Relaxed crystal structures

Na2CdI4 (I-42m), relaxed in HSEsol:
{"group": "I-42m", "cell": {"a": 7.52, "c": 11.461}, "sites": [["Na", "4d", 0, 0.5, 0.25], ["Cd", "2a", 0, 0, 0], ["I", "8i", 0.2276, 0.2276, 0.1191]]}

Cu2HgI4 (I-42m), relaxed in HSEsol:
{"group": "I-42m", "cell": {"a": 6.033, "c": 12.356}, "sites": [["Cu", "4d", 0, 0.5, 0.25], ["Hg", "2a", 0, 0, 0], ["I", "8i", 0.2678, 0.2678, 0.1305]]}

HgGa2Se4 (I-42m), relaxed in HSEsol:
{"group": "I-42m", "cell": {"a": 5.452, "c": 11.745}, "sites": [["Ga", "4d", 0, 0.5, 0.25], ["Hg", "2a", 0, 0, 0], ["Se", "8i", 0.2803, 0.2803, 0.1272]]}

CdGa2Te4 (I-42m), relaxed in HSEsol:
{"group": "I-42m", "cell": {"a": 5.924, "c": 12.432}, "sites": [["Ga", "4d", 0, 0.5, 0.25], ["Cd", "2a", 0, 0, 0], ["Te", "8i", 0.2782, 0.2782, 0.1232]]}

HgGa2Se4 (I-4), relaxed in HSEsol:
{"group": "I-4", "cell": {"a": 5.724, "c": 10.758}, "sites": [["Hg", "2a", 0, 0, 0], ["Ga", "2b", 0, 0, 0.5], ["Ga", "2c", 0, 0.5, 0.25], ["Se", "8g", 0.2756, 0.2597, 0.1392]]}

Hg2GeSe4 (I-42m), relaxed in HSEsol:
{"group": "I-42m", "cell": {"a": 6.023, "c": 10.638}, "sites": [["Hg", "4d", 0, 0.5, 0.25], ["Ge", "2a", 0, 0, 0], ["Se", "8i", 0.2444, 0.2444, 0.1034]]}
